Relaxed structures: P2/c InTaO4(11-1) on Pnma BiCuS2(001)

1 cell of InTaO4(11-1) on 2 of BiCuS2(001), with [101] along [1-10]; the film is strained by +4.9% and −3.5% in the plane and −0.1% along its normal. The learned potential PET-MAD placed the film on the substrate, for up to three pairs of terminations. DFT then relaxed up to 6 Å on each side of the interface, with the rest of the substrate held and the rest of the film rigid, and the same atoms of each slab alone.

The interface (16 Bi, 16 Cu, 12 In, 48 O, 32 S and 12 Ta atoms), relaxed in r2SCAN+rVV10:
136
Lattice="3.8918 6.1787 0 -3.8918 6.1787 0 0 0 60.48" pbc="T T F"
S -0.973 5.334 7.388
S 2.918 5.334 7.388
Cu -0.971 7.437 8.083
Cu 2.921 7.437 8.083
S 0.976 2.244 8.564
S 0.976 8.422 8.564
Bi -2.92 4.765 9.087
Bi 0.972 4.765 9.087
Bi -0.976 7.648 11.065
Bi 2.916 7.648 11.065
S -0.973 3.982 11.541
S -0.973 10.161 11.541
Cu -2.919 4.657 12.602
Cu 0.973 4.657 12.602
S -2.919 6.933 12.717
S 0.973 6.933 12.717
S 0.973 3.844 14.734
S 0.973 10.022 14.734
Cu 0.973 1.568 14.849
Cu 0.973 7.747 14.849
S -0.973 7.033 15.899
S 2.919 7.033 15.899
Bi -0.973 4.52 16.432
Bi -0.973 10.699 16.432
Bi 0.973 1.659 18.211
Bi 0.973 7.837 18.211
S -2.919 5.324 18.744
S 0.973 5.324 18.744
Cu -0.973 4.611 19.794
Cu -0.973 10.789 19.794
S -0.973 2.335 19.909
S -0.973 8.514 19.909
S -0.973 5.424 21.926
S 2.919 5.424 21.926
Cu -0.973 7.7 22.041
Cu 2.919 7.7 22.041
S 0.973 2.235 23.091
S 0.973 8.414 23.091
Bi -2.919 4.748 23.624
Bi 0.973 4.748 23.624
Bi -0.973 7.609 25.403
Bi 2.919 7.609 25.403
S -0.973 3.944 25.936
S -0.973 10.122 25.936
Cu -2.919 4.657 26.986
Cu 0.973 4.657 26.986
S -2.919 6.933 27.101
S 0.973 6.933 27.101
S 0.973 3.844 29.118
S 0.973 10.022 29.118
Cu 0.973 1.568 29.233
Cu 0.973 7.747 29.233
S 2.9 6.982 30.214
S -0.953 7.076 30.332
Bi -0.998 4.534 30.809
Bi -0.986 10.677 30.831
Bi 0.813 1.666 32.463
Bi 0.959 7.805 32.696
S -2.832 5.345 33.029
S 1.109 5.343 33.308
Cu -0.907 4.51 33.978
S -1.138 8.657 33.984
Cu -0.785 10.907 34.202
S -0.957 2.267 34.399
O -1.014 5.014 35.922
O 0.422 7.31 36.028
O 0.006 10.612 36.106
O 1.13 3.771 36.747
In -1.022 8.702 36.665
O -2.645 7.113 36.753
Ta 0.733 5.719 36.928
In -0.434 2.198 37.076
Ta -2.502 5.222 37.066
O 2.364 6.47 37.633
O -1.995 3.338 37.895
O -0.578 5.862 38.24
O -0.751 8.85 38.785
O -3.227 5.173 38.956
O 0.31 2.086 39.194
In 3.064 6.393 39.728
O 1.512 4.758 39.834
Ta 1.137 9.507 39.764
O 1.351 7.631 40.044
Ta 1.74 2.889 40.124
In -0.173 6.02 40.26
O -1.319 4.133 40.681
O -1.721 7.203 40.957
O -0.277 9.734 41.106
O 3.39 6.495 41.836
O 0.922 2.834 41.989
O 0.537 5.892 42.268
In -0.591 4.019 42.778
Ta -2.514 7.14 42.798
O 1.764 8.577 42.912
O -2.3 5.267 43.063
Ta 1.977 6.703 43.178
In 0.054 9.825 43.198
O -1.075 7.952 43.706
O 2.43 4.829 43.986
O -0.036 1.17 44.14
O -0.261 4.111 44.87
O 1.163 6.628 45.023
O 0.778 9.686 45.301
Ta 1.618 4.755 45.832
In -0.35 7.812 45.812
O -1.887 6.192 45.945
O -2.059 9.061 46.097
In 0.295 1.262 46.231
Ta -1.674 4.318 46.211
O 3.057 5.567 46.74
O -1.221 2.444 47.02
O 0.205 4.964 47.173
O -0.02 7.904 47.903
O -2.489 4.243 48.056
O -2.866 7.302 48.326
In -0.13 11.601 48.768
Ta 1.83 8.56 48.863
O 2.23 3.812 48.982
O 2.088 6.696 49.162
In 0.549 5.092 49.298
Ta -1.438 8.104 49.258
O -0.62 3.222 49.757
O -0.942 6.288 50.087
O 0.456 8.78 50.218
O 0.288 11.723 50.791
O -2.233 8.099 51.103
O 1.295 4.934 51.446
In 0.08 3.058 51.787
Ta -1.683 6.247 52.025
Ta 2.95 5.683 52.167
O -1.497 4.306 52.344
O 2.489 7.668 52.279
In 0.738 8.863 52.339
O -0.334 7.12 52.882
O -3.167 6.478 53.119
O -0.572 10.284 53.088

The strained slab of P2/c InTaO4(11-1) alone (12 In, 48 O and 12 Ta atoms), relaxed in r2SCAN+rVV10:
72
Lattice="3.8918 6.1787 0 -3.8918 6.1787 0 0 0 30.24" pbc="T T F"
O -1.007 4.963 6.503
O 0.295 7.333 6.524
O 0.045 10.505 6.736
O 1.124 3.771 7.343
O -2.673 7.125 7.278
In -1.017 8.751 7.28
Ta 0.659 5.755 7.445
Ta -2.495 5.192 7.597
In -0.357 2.21 7.835
O 2.309 6.516 8.179
O -1.95 3.343 8.517
O -0.568 5.904 8.823
O -0.741 8.843 9.403
O -3.232 5.162 9.533
O 0.338 2.05 9.861
In 3.052 6.359 10.321
Ta 1.151 9.523 10.363
O 1.518 4.749 10.456
O 1.372 7.64 10.644
Ta 1.779 2.887 10.764
In -0.156 6.024 10.853
O -1.31 4.146 11.29
O -1.689 7.202 11.583
O -0.266 9.73 11.719
O 3.4 6.491 12.449
O 0.932 2.83 12.602
O 0.547 5.888 12.881
In -0.58 4.014 13.391
Ta -2.504 7.136 13.412
O 1.774 8.572 13.525
O -2.29 5.263 13.676
Ta 1.987 6.699 13.791
In 0.064 9.821 13.811
O -1.065 7.948 14.32
O 2.441 4.825 14.599
O -0.026 1.166 14.753
O -0.251 4.106 15.483
O 1.173 6.624 15.636
O 0.788 9.682 15.915
Ta 1.628 4.751 16.445
In -0.34 7.808 16.425
O -1.877 6.188 16.558
O -2.049 9.056 16.71
In 0.305 1.257 16.844
Ta -1.664 4.314 16.824
O 3.067 5.563 17.353
O -1.21 2.44 17.633
O 0.215 4.96 17.786
O -0.01 7.9 18.516
O -2.478 4.239 18.669
O -2.856 7.298 18.939
In -0.119 11.597 19.381
Ta 1.841 8.556 19.476
O 2.241 3.808 19.595
O 2.098 6.692 19.775
In 0.56 5.088 19.911
Ta -1.428 8.1 19.87
O -0.61 3.218 20.37
O -0.932 6.284 20.7
O 0.467 8.776 20.831
O 0.299 11.719 21.404
O -2.223 8.095 21.716
O 1.305 4.93 22.059
In 0.09 3.054 22.401
Ta -1.673 6.243 22.638
Ta 2.96 5.679 22.78
O 2.499 7.664 22.892
O -1.487 4.302 22.958
In 0.749 8.859 22.953
O -0.324 7.115 23.495
O -3.157 6.474 23.732
O -0.561 10.28 23.701
